Relaxed point defects in HgSr2O3 (R-3m)

Each is one defect in a periodic cell, named by the atoms that it adds and removes. Nearby atoms may have rearranged, and its site needn't be the most stable one. Unless it was free, the lattice is the bulk crystal's, which may come from another functional.

O in place of one Hg atom (Hg7O25Sr16, charge -1, atomic moments summing to 0.9 μB), loosely relaxed in r2SCAN+rVV10:
48
Lattice="-9.3047 3.2232 0 -1.8609 -9.6697 0 3.7219 -2.1488 9.3412" pbc="T T T"
O -8.435 2.724 1.199
O -2.055 -9.572 1.86
O -9.3 -3.22 1.94
O -5.563 -3.223 1.943
O -1.875 -3.218 1.929
O -7.357 -6.466 1.975
O -3.727 -6.453 1.952
O -7.382 -0.038 1.967
O -3.739 0.02 1.962
Sr -9.298 -5.391 3.109
Sr 0.006 -2.17 3.117
Sr -3.8 -8.566 3.238
Sr -5.585 -5.359 3.215
Sr -1.873 -5.366 3.159
Sr -7.443 -2.145 3.192
Sr -3.725 -2.118 3.2
Sr -5.593 1.079 3.248
O -1.887 -7.505 4.618
O -7.473 -4.279 4.614
O -3.724 -4.288 4.648
O -0.039 -4.286 4.603
O -5.593 -1.1 4.645
O -1.851 -1.067 4.61
O 1.793 -1.044 4.58
O -5.561 -7.495 4.655
Sr -1.886 -9.658 6.07
Sr -3.74 -6.434 6.131
Sr -0.025 -6.446 6.068
Sr -5.605 -3.207 6.108
Sr -1.874 -3.196 6.085
Sr -7.487 -6.48 6.196
Sr 1.872 -3.176 6.204
Sr -3.814 0.045 6.266
O -0.076 -8.551 7.341
O 1.807 -5.392 7.321
O -5.601 -5.338 7.333
O -1.871 -5.346 7.331
O -5.648 1.108 7.275
O -3.713 -8.571 7.359
O -3.744 -2.183 7.353
O -0.068 -2.109 7.35
Hg -3.705 -8.596 9.338
Hg -0.026 -8.61 9.315
Hg -5.608 -5.385 9.305
Hg -1.855 -5.358 9.308
Hg 1.849 -5.348 9.293
Hg -3.72 -2.155 9.331
Hg -0.007 -2.114 9.326

O in place of one Hg atom (Hg7O25Sr16, charge +1, atomic moments summing to 0.9 μB), loosely relaxed in r2SCAN+rVV10:
48
Lattice="-9.3047 3.2232 0 -1.8609 -9.6697 0 3.7219 -2.1488 9.3412" pbc="T T T"
Hg -7.435 -6.456 0.006
Hg -3.706 -6.458 0
Hg -9.302 -3.223 0.007
Hg -5.584 -3.219 0.008
Hg -1.856 -3.194 0.014
Hg -7.467 0.006 0.009
Hg -3.71 0 0.009
O -0.223 -0.14 0.991
O -7.452 -6.468 1.985
O -3.693 -6.463 1.978
O -9.292 -3.233 1.987
O -5.577 -3.217 1.986
O -1.834 -3.192 1.993
O -7.45 0.014 1.987
O -3.697 -0.014 1.987
Sr -3.78 -8.569 3.208
Sr -5.581 -5.374 3.18
Sr -1.861 -5.358 3.191
Sr -9.239 -5.34 3.221
Sr -3.722 -2.155 3.21
Sr 0.005 -2.205 3.228
Sr -7.441 -2.141 3.203
Sr -5.575 1.052 3.197
O -1.857 -7.565 4.603
O -1.838 -1.035 4.642
O -5.595 -7.554 4.699
O -7.464 -4.337 4.679
O -3.731 -4.301 4.676
O 0.021 -4.254 4.686
O 1.854 -1.073 4.675
O -5.601 -1.04 4.746
Sr -7.46 -6.419 6.141
Sr -3.72 -6.439 6.148
Sr -3.696 -0.026 6.136
Sr -1.876 -9.652 6.166
Sr -0.012 -6.454 6.16
Sr -5.587 -3.234 6.174
Sr -1.877 -3.224 6.166
Sr 1.815 -3.239 6.187
O -3.767 -8.588 7.371
O -0.002 -8.609 7.365
O -5.616 -5.41 7.371
O -1.873 -5.373 7.371
O 1.836 -5.373 7.375
O -3.753 -2.13 7.374
O -0.021 -2.131 7.371
O -5.714 1.046 8.034
O -6.95 -8.386 9.236

Sr in place of one O atom (Hg8O23Sr17, charge +2), loosely relaxed in r2SCAN+rVV10:
48
Lattice="-9.3047 3.2232 0 -1.8609 -9.6697 0 3.7219 -2.1488 9.3412" pbc="T T T"
Hg -1.885 -3.273 0.075
Hg -7.4 -0.049 0.077
Hg -9.33 2.32 0.121
Sr -1.862 -7.868 1.39
O -3.749 -6.519 1.8
O -7.398 -6.479 1.949
O -9.27 -3.295 1.94
O -3.772 -0.044 1.934
O -5.606 -3.264 1.961
O -1.904 -3.319 2.051
O -7.448 -0.066 2.054
Sr -5.52 -5.375 3.212
Sr -3.761 -2.171 3.201
Sr -0.018 -2.216 3.239
Sr -5.64 1.038 3.224
Sr -1.852 -5.304 3.348
Sr -7.405 -2.151 3.252
Sr -4.111 -8.668 3.436
Sr -8.948 -5.423 3.469
O -1.898 -7.818 3.858
O -1.907 -1.091 4.644
O -9.305 -7.519 4.662
O -3.697 -4.345 4.683
O -0.022 -4.294 4.671
O -5.564 -1.05 4.695
O -5.64 -7.458 4.765
O -7.369 -4.249 4.758
Sr -1.914 -9.712 6.033
Sr -5.537 -3.144 6.14
Sr -3.769 -6.39 6.2
Sr 0.151 -6.267 6.221
Sr -1.876 -3.186 6.187
Sr 1.926 -3.127 6.219
Sr -7.42 -6.435 6.317
Sr -3.813 0.029 6.309
O -0.167 -8.456 7.192
O -3.687 -8.562 7.326
O -1.847 -5.384 7.341
O -0.013 -2.088 7.33
O -5.5 -5.251 7.369
O 1.932 -5.302 7.439
O -3.697 -2.141 7.44
O -5.592 1.172 7.482
Hg -0.331 -8.415 9.161
Hg -3.692 -8.609 9.309
Hg -1.856 -5.391 9.327
Hg -5.248 -5.148 9.317
Hg -0.028 -2.139 9.303

Sr in place of one O atom (Hg8O23Sr17, charge +4), loosely relaxed in r2SCAN+rVV10:
48
Lattice="-9.3047 3.2232 0 -1.8609 -9.6697 0 3.7219 -2.1488 9.3412" pbc="T T T"
Hg -7.366 -6.433 0.013
Hg -3.788 -0.032 0.049
Hg -5.624 -3.204 0.089
Hg -9.046 -2.803 0.135
Hg -1.944 -3.132 0.163
Hg -7.238 -0.13 0.306
Sr -1.818 -8.187 0.563
O -3.559 -6.528 1.878
O -7.305 -6.497 1.985
O -3.805 -0.027 2.021
O -9.366 -3.28 2.054
O -5.647 -3.233 2.065
O -1.902 -3.101 2.12
O -7.421 -0.02 2.248
O -1.813 -9.374 2.439
Sr -3.929 -8.639 3.211
Sr -5.471 -5.388 3.242
Sr -1.84 -5.176 3.208
Sr -9.006 -5.437 3.294
Sr -3.824 -2.123 3.274
Sr -0.014 -1.954 3.264
Sr -5.58 1.102 3.321
Sr -7.488 -2.169 3.35
O -3.7 -4.335 4.737
O 0.049 -10.642 4.814
O -5.528 -7.421 4.79
O -0.077 -4.294 4.783
O -1.9 -1.005 4.763
O -7.452 -4.224 4.855
O -5.547 -0.983 4.861
Sr -3.587 0.131 6.025
Sr -5.567 -3.154 6.127
Sr 1.803 -3.079 6.104
Sr -1.919 -3.199 6.187
Sr -1.894 -9.78 6.281
Sr -7.498 -6.323 6.264
Sr -3.887 -6.274 6.391
Sr 0.175 -6.17 6.409
O -0.203 -8.375 7.317
O -3.71 -8.51 7.376
O -1.893 -5.324 7.446
O -0.078 -2.18 7.422
O -5.655 -5.158 7.532
O 2.038 -5.155 7.535
O -3.825 -2.025 7.655
O -7.748 -8.305 7.829
Hg -5.291 -0.506 8.319
Hg -0.295 -8.281 9.298

Sr in place of one O atom (Hg8O23Sr17, charge -2), loosely relaxed in r2SCAN+rVV10:
48
Lattice="-9.3047 3.2232 0 -1.8609 -9.6697 0 3.7219 -2.1488 9.3412" pbc="T T T"
Hg -5.415 -3.177 0.047
Hg -7.44 0.062 0.017
Hg -7.673 -6.469 0.063
Hg -1.872 -3.268 0.095
Hg -3.677 -0.003 0.074
Hg -0.007 -0.555 0.319
O -3.444 -6.671 1.875
O -9.574 -3.424 1.864
O -7.434 0.038 2.033
O -7.575 -6.529 2.084
O -1.868 -3.293 2.078
O -5.438 -3.197 2.103
O -3.667 -0.033 2.057
Sr -5.475 -5.46 3.029
Sr -7.511 -2.247 3.063
Sr -5.591 1.003 3.234
Sr -3.734 -8.58 3.314
Sr -1.862 -5.475 3.288
Sr -9.289 -5.349 3.268
Sr 0.007 -2.263 3.319
Sr -3.697 -2.167 3.332
O -5.517 -7.566 4.62
O -7.462 -4.333 4.581
O 0.037 -4.317 4.679
O -5.615 -1.097 4.712
O -1.78 -1.088 4.695
O 1.775 -1.11 4.671
O -1.862 -7.601 4.771
O -3.739 -4.351 4.75
Sr -7.434 -6.527 6.014
Sr 0.05 -6.534 6.232
Sr -5.63 -3.324 6.159
Sr -1.86 -3.235 6.2
Sr 1.897 -3.241 6.224
Sr -3.82 0.018 6.224
Sr -1.822 -9.657 6.277
Sr -3.771 -6.424 6.291
O -1.75 -5.355 7.323
O -3.755 -2.128 7.341
O 0.232 -8.694 7.444
O -3.85 -8.623 7.382
O -5.822 -5.449 7.447
O 1.876 -5.383 7.448
O -0.01 -2.178 7.433
O -5.611 1.136 7.464
Hg -4.481 -4.882 9.246
Sr 1.855 -9.213 9.309
Hg -1.128 -8.155 9.259

Sr in place of one O atom (Hg8O23Sr17, charge +3, atomic moments summing to 0.8 μB), relaxed in r2SCAN+rVV10:
48
Lattice="-9.3047 3.2232 0 -1.8609 -9.6697 0 3.7219 -2.1488 9.3412" pbc="T T T"
Hg -7.395 -6.475 0.043
Hg -5.5 -3.283 0.063
Hg -1.869 -3.15 0.104
Hg -8.307 -2.513 0.1
Hg -0.092 -0.576 0.055
Hg -3.779 -0.098 0.102
Hg -7.387 0.189 0.101
Sr -1.535 -7.337 0.42
O -3.555 -6.459 1.882
O -1.815 -9.505 1.966
O -7.275 -6.515 2.017
O -9.448 -3.287 2.075
O -5.516 -3.267 2.053
O -1.861 -3.073 2.073
O -3.789 -0.045 2.073
O -7.461 0.124 2.089
Sr -3.891 -8.653 3.183
Sr -9.043 -5.457 3.183
Sr -1.836 -5.118 3.237
Sr -5.474 -5.385 3.307
Sr -7.46 -2.149 3.251
Sr -0.001 -2.036 3.315
Sr -5.595 1.045 3.318
Sr -3.781 -2.142 3.351
O -0.043 -4.293 4.738
O -1.862 -0.96 4.722
O -0.049 -10.641 4.763
O -5.53 -7.48 4.77
O -3.709 -4.382 4.819
O -7.467 -4.31 4.764
O -5.62 -1.098 4.764
Sr -7.558 -6.406 6.19
Sr 1.864 -3.215 6.168
Sr -3.754 0.031 6.214
Sr -1.957 -9.881 6.339
Sr 0.129 -6.309 6.283
Sr -1.909 -3.28 6.259
Sr -5.599 -3.207 6.28
Sr -4.028 -6.327 6.499
O -0.233 -8.49 7.345
O -3.738 -8.568 7.407
O -1.883 -5.473 7.402
O 1.891 -5.307 7.475
O -0.023 -2.281 7.475
O -3.71 -2.08 7.453
O -5.648 1.097 7.476
O -5.908 -5.396 7.775
Hg -0.526 -8.319 9.323

Sr in place of one O atom (Hg8O23Sr17, charge +1, atomic moments summing to 0.8 μB), relaxed in r2SCAN+rVV10:
48
Lattice="-9.3047 3.2232 0 -1.8609 -9.6697 0 3.7219 -2.1488 9.3412" pbc="T T T"
Hg -4.137 -6.273 0.034
Hg -5.486 -3.239 0.046
Hg -8.341 -2.579 0.002
Hg -3.711 -0.026 0.037
Hg -7.409 0.124 0.048
Hg -7.459 -6.463 0.06
Hg -1.918 -3.32 0.074
Hg -0.207 -0.802 0.395
O -9.553 -3.474 1.703
O -7.45 -6.473 2.038
O -3.801 -6.508 1.984
O -5.522 -3.233 2.033
O -7.448 0.029 2.043
O -3.688 -0.039 2.015
O -1.892 -3.315 2.056
Sr -1.877 -5.45 3.222
Sr -9.283 -5.356 3.242
Sr -5.575 -5.353 3.24
Sr -7.461 -2.17 3.212
Sr -5.588 1.016 3.212
Sr -3.823 -8.593 3.336
Sr -0.026 -2.284 3.346
Sr -3.714 -2.165 3.3
O -1.874 -7.591 4.635
O -7.515 -4.309 4.621
O 1.812 -1.069 4.645
O -5.575 -7.55 4.684
O -3.737 -4.333 4.744
O -0.02 -4.349 4.672
O -5.633 -1.092 4.727
O -1.834 -1.059 4.687
Sr -7.482 -6.476 5.944
Sr -1.885 -9.677 6.174
Sr -3.764 -6.418 6.224
Sr 0.004 -6.443 6.165
Sr -5.606 -3.245 6.206
Sr -1.884 -3.233 6.206
Sr 1.923 -3.191 6.271
Sr -3.803 0.064 6.265
O -3.728 -8.582 7.424
O 0.054 -8.622 7.439
O -5.714 -5.44 7.444
O -1.83 -5.404 7.396
O 1.834 -5.38 7.431
O -0.021 -2.154 7.4
O -3.739 -2.088 7.392
O -7.434 -8.406 7.541
Sr -7.017 -6.529 9.055

Sr in place of one O atom (Hg8O23Sr17, charge -1, atomic moments summing to 0.8 μB), loosely relaxed in r2SCAN+rVV10:
48
Lattice="-9.3047 3.2232 0 -1.8609 -9.6697 0 3.7219 -2.1488 9.3412" pbc="T T T"
Hg -5.538 -3.171 0.043
Hg -8.325 -2.72 0.001
Hg -7.413 0.045 0.023
Hg -7.553 -6.46 0.06
Hg -1.898 -3.293 0.093
Hg -3.688 -0.019 0.063
Hg -0.016 -0.689 0.358
O -3.455 -6.728 1.792
O -9.574 -3.465 1.769
O -7.428 0.014 2.035
O -3.67 -0.043 2.043
O -7.508 -6.507 2.066
O -1.881 -3.31 2.078
O -5.501 -3.169 2.084
Sr -5.478 -5.424 3.075
Sr -1.872 -5.492 3.228
Sr -7.477 -2.206 3.173
Sr -5.584 1.004 3.222
Sr -3.749 -8.595 3.32
Sr -9.274 -5.361 3.256
Sr 0.002 -2.285 3.329
Sr -3.704 -2.167 3.32
O -5.525 -7.556 4.632
O -7.469 -4.326 4.592
O 1.808 -1.095 4.647
O -1.848 -7.593 4.726
O -3.753 -4.359 4.712
O 0.017 -4.346 4.684
O -5.618 -1.089 4.737
O -1.792 -1.08 4.688
Sr -7.431 -6.496 5.976
Sr 0.016 -6.509 6.247
Sr -5.621 -3.301 6.192
Sr -1.863 -3.222 6.18
Sr -1.813 -9.654 6.259
Sr -3.78 -6.417 6.267
Sr 1.919 -3.207 6.264
Sr -3.811 0.049 6.26
O -1.829 -5.333 7.338
O 0.211 -8.709 7.45
O -3.784 -8.612 7.395
O 1.86 -5.371 7.445
O -0.017 -2.17 7.423
O -3.745 -2.114 7.351
O -5.792 -5.444 7.466
O -5.597 1.225 7.534
Sr 1.842 -9.434 9.202
Hg -0.955 -8.018 9.31

Hg in place of one O atom (Hg9O23Sr16, charge +2), loosely relaxed in r2SCAN+rVV10:
48
Lattice="-9.3047 3.2232 0 -1.8609 -9.6697 0 3.7219 -2.1488 9.3412" pbc="T T T"
Hg -9.174 -3.157 0.019
Hg -7.473 0.003 0.041
Hg -1.855 -7.995 1.858
O -7.334 -6.501 1.942
O -3.661 -6.466 1.939
O -5.605 -3.257 1.935
O -9.307 -3.273 2.015
O -1.822 -3.132 1.955
O -7.521 0.041 2.013
O -3.783 -0.03 1.956
Sr -5.505 -5.357 3.206
Sr -1.842 -5.209 3.249
Sr -3.764 -2.175 3.178
Sr -7.412 -2.129 3.192
Sr -5.646 1.032 3.215
Sr -0.02 -2.134 3.264
Sr -8.899 -5.445 3.437
Sr -4.116 -8.649 3.455
O -1.87 -7.668 4.204
O -0.02 -4.248 4.631
O -5.576 -1.106 4.632
O -0.013 -10.73 4.657
O -5.672 -7.467 4.743
O -7.348 -4.276 4.733
O -3.69 -4.319 4.669
O -1.884 -1.08 4.657
Sr -1.879 -9.695 6.11
Sr 0.056 -6.39 6.13
Sr 1.832 -3.248 6.104
Sr -3.753 -6.411 6.169
Sr -5.562 -3.205 6.151
Sr -1.869 -3.222 6.193
Sr -3.743 -0.089 6.205
Sr -7.415 -6.485 6.265
O -5.609 0.933 7.232
O -3.726 -8.582 7.321
O -0.072 -8.535 7.304
O -1.844 -5.417 7.318
O 0.01 -2.121 7.348
O -5.539 -5.355 7.395
O 1.845 -5.379 7.351
O -3.711 -2.194 7.415
Hg 1.805 -11.747 9.217
Hg -3.67 -8.616 9.303
Hg -0.111 -8.505 9.279
Hg -1.859 -5.414 9.299
Hg 1.872 -5.326 9.323
Hg -0.022 -2.146 9.323

Hg in place of one O atom (Hg9O23Sr16, charge -2), relaxed in r2SCAN+rVV10:
48
Lattice="-9.3047 3.2232 0 -1.8609 -9.6697 0 3.7219 -2.1488 9.3412" pbc="T T T"
Hg -3.922 -6.37 0.009
Hg -5.483 -3.279 0.022
Hg -1.885 -3.272 0.023
Hg -3.73 -0.024 0.026
Hg -7.448 0.187 0.034
Hg -7.504 -6.431 0.065
Hg -0.175 -0.61 0.155
Hg -10.563 -4.322 0.431
O -7.45 -6.456 2.05
O -3.848 -6.432 2.01
O -5.476 -3.314 2.026
O -1.909 -3.3 2.021
O -3.737 -0.017 2.007
O -7.389 0.125 2.059
O -9.38 -3.317 2.217
Sr -7.458 -2.166 3.056
Sr -3.785 -8.57 3.228
Sr -1.905 -5.421 3.222
Sr -0.031 -2.242 3.218
Sr -5.609 -5.374 3.339
Sr -3.733 -2.172 3.253
Sr -5.59 1.076 3.308
Sr -9.231 -5.373 3.35
O -5.516 -7.585 4.643
O -0.059 -4.267 4.645
O -5.601 -1.114 4.638
O -1.839 -1.062 4.604
O -1.946 -7.615 4.657
O -7.489 -4.318 4.688
O -3.72 -4.292 4.732
O 1.748 -1.09 4.669
Sr -1.938 -9.698 6.137
Sr -0.018 -6.44 6.078
Sr 1.833 -3.264 6.144
Sr -3.762 -6.444 6.217
Sr -5.624 -3.244 6.186
Sr -1.903 -3.24 6.174
Sr -3.788 0.02 6.178
Sr -7.508 -6.505 6.402
O -5.633 -5.396 7.232
O -3.709 -2.083 7.348
O -5.651 0.946 7.266
O -3.768 -8.611 7.423
O -0.184 -8.527 7.354
O -1.804 -5.391 7.352
O 1.775 -5.411 7.367
O -0.038 -2.166 7.389
Hg -4.587 -4.699 9.191

Hg in place of one O atom (Hg9O23Sr16, charge -4), loosely relaxed in r2SCAN+rVV10:
48
Lattice="-9.3047 3.2232 0 -1.8609 -9.6697 0 3.7219 -2.1488 9.3412" pbc="T T T"
Hg -3.339 -7.272 0.049
Hg -7.285 -6.537 0.033
Hg -5.589 -3.23 0.042
Hg -9.294 -2.989 0.027
Hg -1.64 -2.642 0.028
Hg -3.069 -0.117 0.031
Hg -7.982 0.761 0.091
Hg -0.394 -0.275 1.288
O -7.366 -6.492 2.037
O -3.776 -6.441 2.04
O -5.609 -3.228 2.012
O -9.291 -3.128 2.024
O -1.898 -3.327 2.12
O -7.481 -0.059 2.088
O -3.853 0.014 2.124
Sr -5.561 -5.361 3.209
Sr -1.926 -5.416 3.213
Sr -9.297 -5.346 3.156
Sr -3.699 -2.145 3.174
Sr -5.685 1.02 3.243
Sr -3.925 -8.502 3.335
Sr -7.444 -2.14 3.261
Sr -0.034 -2.381 3.423
O -0.092 -10.643 4.581
O -7.529 -4.329 4.598
O -1.896 -7.566 4.667
O -5.571 -7.432 4.72
O -3.766 -4.339 4.733
O -5.605 -1.152 4.684
O -1.904 -1.109 4.696
O -0.053 -4.395 4.767
Sr -7.528 -6.403 6.068
Sr -3.745 -0.096 6.128
Sr -1.851 -9.716 6.172
Sr -0.043 -6.523 6.22
Sr -3.76 -6.445 6.169
Sr -5.599 -3.186 6.189
Sr 1.803 -3.308 6.325
Sr -1.95 -3.228 6.267
O -5.6 1.092 6.946
O 1.79 -5.537 7.32
O -0.13 -2.148 7.305
O -3.684 -8.612 7.355
O -0.045 -8.641 7.403
O -1.914 -5.413 7.409
O -5.59 -5.309 7.354
O -3.776 -2.176 7.43
Hg -6.281 -7.866 8.678

Hg in place of one O atom (Hg9O23Sr16, charge +1, atomic moments summing to 0.7 μB), loosely relaxed in r2SCAN+rVV10:
48
Lattice="-9.3047 3.2232 0 -1.8609 -9.6697 0 3.7219 -2.1488 9.3412" pbc="T T T"
Hg -7.474 -6.422 0.024
Hg -1.926 -3.279 0.009
Hg -5.573 -3.193 0.01
Hg -9.135 -3.073 0.01
Hg -7.374 -0.047 0.027
Hg -3.698 0.03 0.02
Hg -1.868 -8.201 0.962
O -7.467 -6.419 2.004
O -3.756 -6.432 1.972
O -9.259 -3.216 1.999
O -5.57 -3.217 1.984
O -1.871 -3.25 1.991
O -7.404 -0.004 2.01
O -3.671 0.037 1.999
Sr -1.875 -5.361 3.236
Sr -5.584 -5.334 3.244
Sr -0.005 -2.212 3.238
Sr -7.399 -2.124 3.229
Sr -3.721 -2.135 3.205
Sr -5.584 1.093 3.229
Sr -3.867 -8.521 3.385
Sr -9.162 -5.323 3.394
O -0.037 -10.702 4.637
O -1.871 -7.527 4.624
O -0.009 -4.244 4.632
O -1.824 -1.033 4.619
O -5.592 -7.49 4.71
O -7.436 -4.287 4.709
O -3.713 -4.286 4.681
O -5.57 -1.073 4.666
Sr -0.018 -6.385 6.143
Sr -5.578 -3.18 6.142
Sr 1.851 -3.197 6.136
Sr -1.883 -9.66 6.154
Sr -3.711 -6.406 6.182
Sr -1.86 -3.199 6.15
Sr -3.736 -0.001 6.166
Sr -7.431 -6.437 6.259
O -5.588 1.071 7.285
O -3.745 -8.571 7.386
O -0.069 -8.504 7.35
O 1.824 -5.364 7.364
O -5.541 -5.296 7.383
O -1.861 -5.332 7.374
O -3.7 -2.158 7.384
O -0.007 -2.127 7.384
Hg -5.589 0.039 9.158
Hg -0.172 -8.436 9.322

Hg in place of one O atom (Hg9O23Sr16, charge -1, atomic moments summing to 0.8 μB), relaxed in r2SCAN+rVV10:
48
Lattice="-9.3047 3.2232 0 -1.8609 -9.6697 0 3.7219 -2.1488 9.3412" pbc="T T T"
Hg -7.496 -6.438 0.044
Hg -3.943 -6.313 0.004
Hg -1.92 -3.296 0.025
Hg -5.577 -3.218 0.019
Hg -8.606 -2.658 0.006
Hg -7.406 0.044 0.042
Hg -3.721 0.001 0.012
Hg -9.407 2.355 0.057
Hg -1.479 -7.805 0.507
O -7.458 -6.449 2.027
O -3.841 -6.395 1.999
O -1.923 -3.306 2.021
O -5.538 -3.249 2.009
O -3.711 0.004 1.992
O -9.277 -3.245 2.085
O -7.356 0.03 2.059
Sr -3.802 -8.538 3.245
Sr -1.884 -5.413 3.21
Sr -0.012 -2.251 3.194
Sr -3.728 -2.154 3.237
Sr -7.421 -2.144 3.207
Sr -9.204 -5.335 3.34
Sr -5.609 -5.344 3.298
Sr -5.576 1.084 3.286
O -1.905 -7.581 4.611
O -0.041 -4.274 4.643
O -1.815 -1.051 4.58
O 1.783 -1.048 4.632
O -5.529 -7.534 4.664
O -7.478 -4.306 4.716
O -3.727 -4.299 4.718
O -5.577 -1.107 4.675
Sr -1.918 -9.686 6.121
Sr -0.029 -6.419 6.127
Sr -1.882 -3.22 6.141
Sr -3.759 -6.429 6.207
Sr -5.596 -3.224 6.21
Sr 1.851 -3.227 6.16
Sr -3.769 0.014 6.18
Sr -7.484 -6.483 6.347
O -5.62 1 7.254
O -3.746 -8.597 7.404
O -0.153 -8.526 7.357
O -5.619 -5.384 7.358
O -1.853 -5.354 7.363
O 1.786 -5.394 7.367
O -3.686 -2.115 7.365
O -0.032 -2.146 7.375
